Relaxed surfaces of Li2ScIn2 (I4/mmm)

Miller indices refer to the conventional cell with roughly a = 3.3 Å, c = 18.7 Å. A slab's termination, or an adsorbate's site, needn't be the most stable one. Unless it was free, the lattice is the bulk crystal's, which may come from another functional.

A (001) slab (4 In, 4 Li and 2 Sc atoms), relaxed in r2SCAN:
10
Lattice="3.2673 0 0 0 3.2673 0 0 0 31.8182" pbc="T T F"
Li 0 0 7.404
In 1.634 1.634 9.126
Sc 0 0 11.282
In 1.634 1.634 13.412
Li 0 0 15.103
Li 1.634 1.634 16.716
In 0 0 18.408
Sc 1.634 1.634 20.537
In 0 0 22.692
Li 1.634 1.634 24.413
